Relaxed surfaces of CaHf2N6C2 (R-3m)

Miller indices refer to the conventional cell with roughly a = 3.6 Å, c = 38.8 Å. A slab's termination, or an adsorbate's site, needn't be the most stable one. Unless it was free, the lattice is the bulk crystal's, which may come from another functional.

A (01-15) slab (8 C, 4 Ca, 8 Hf and 24 N atoms), relaxed in r2SCAN:
44
Lattice="3.5469 0 0 1.7734 13.9687 0 0 0 25.1672" pbc="T T F"
N 1.773 9.93 7.593
N 1.773 4.9 7.883
N 3.547 13.232 8.043
C 1.773 0.477 8.244
Ca 3.547 3.379 8.177
C 1.773 6.08 8.187
Hf 3.547 9.045 8.348
N 1.773 1.684 8.481
N 1.773 7.274 8.517
Hf 1.773 11.666 8.584
N 3.547 10.897 9.359
N 3.547 8.485 10.373
N 3.547 3.539 10.577
Ca 1.773 1.976 11.049
C 3.547 4.706 10.953
Hf 1.773 7.63 11.064
N 1.773 12.075 11.107
N 3.547 5.869 11.333
Hf 3.547 10.387 11.377
C 1.773 13.269 11.372
N 3.547 0.492 11.642
N 1.773 9.531 12.064
N 1.773 7.149 13.103
N 1.773 2.219 13.526
C 1.773 3.411 13.795
Hf 3.547 6.293 13.79
N 3.547 10.811 13.834
Ca 3.547 0.735 14.118
N 1.773 4.605 14.06
Hf 1.773 9.05 14.103
C 3.547 11.974 14.214
N 3.547 13.141 14.591
N 3.547 8.195 14.794
N 3.547 5.782 15.809
Hf 1.773 5.014 16.583
N 3.547 1.027 16.686
N 1.773 9.406 16.651
Hf 3.547 7.635 16.819
C 3.547 2.234 16.923
C 1.773 10.6 16.981
Ca 3.547 13.3 16.99
N 3.547 3.448 17.124
N 1.773 11.78 17.285
N 1.773 6.75 17.574

A (01-15) slab (12 C, 6 Ca, 12 Hf and 36 N atoms), relaxed in r2SCAN with the first 22 atoms held:
66
Lattice="3.5469 0 0 1.7734 13.9687 0 0 0 30.883" pbc="T T F"
N 1.773 7.177 13.226
N 1.773 2.364 13.531
N 3.547 10.91 13.596
Ca 3.547 0.793 14.013
C 1.773 3.502 13.979
Hf 3.547 6.376 14.011
Hf 1.773 9.178 14.014
C 3.547 12.052 14.046
N 1.773 4.644 14.429
N 3.547 13.19 14.494
N 3.547 8.377 14.799
N 3.547 6.051 16.084
N 3.547 1.238 16.389
N 1.773 9.785 16.454
C 3.547 2.377 16.837
Hf 1.773 5.251 16.869
Hf 3.547 8.052 16.872
C 1.773 10.926 16.904
Ca 3.547 13.636 16.87
N 3.547 3.518 17.287
N 1.773 12.064 17.352
N 1.773 7.252 17.657
N 1.773 9.783 7.541
N 1.773 4.787 7.845
N 3.547 13.137 7.973
C 1.773 0.375 8.219
Ca 3.547 3.281 8.164
C 1.773 5.961 8.172
Hf 3.547 8.906 8.318
N 1.773 1.575 8.492
N 1.773 7.149 8.521
Hf 1.773 11.555 8.486
N 3.547 10.786 9.265
N 3.547 8.376 10.368
N 3.547 3.536 10.558
N 1.773 12.065 10.944
Ca 1.773 1.986 11.045
C 3.547 4.673 11.02
Hf 1.773 7.551 11.123
Hf 3.547 10.341 11.275
C 1.773 13.245 11.267
N 3.547 5.806 11.485
N 3.547 0.457 11.593
N 1.773 9.503 11.975
N 1.773 4.926 18.908
N 1.773 0.003 19.29
N 3.547 8.622 19.398
C 1.773 1.183 19.616
Hf 3.547 4.087 19.608
Hf 1.773 6.877 19.761
Ca 1.773 12.443 19.838
N 1.773 2.363 19.939
C 3.547 9.756 19.863
N 3.547 10.892 20.325
N 3.547 6.053 20.515
N 3.547 3.643 21.618
Hf 1.773 2.873 22.397
N 1.773 7.28 22.362
N 1.773 12.853 22.391
Hf 3.547 5.523 22.565
C 3.547 0.085 22.664
C 1.773 8.467 22.711
Ca 3.547 11.147 22.719
N 3.547 1.292 22.91
N 1.773 9.641 23.038
N 1.773 4.645 23.342
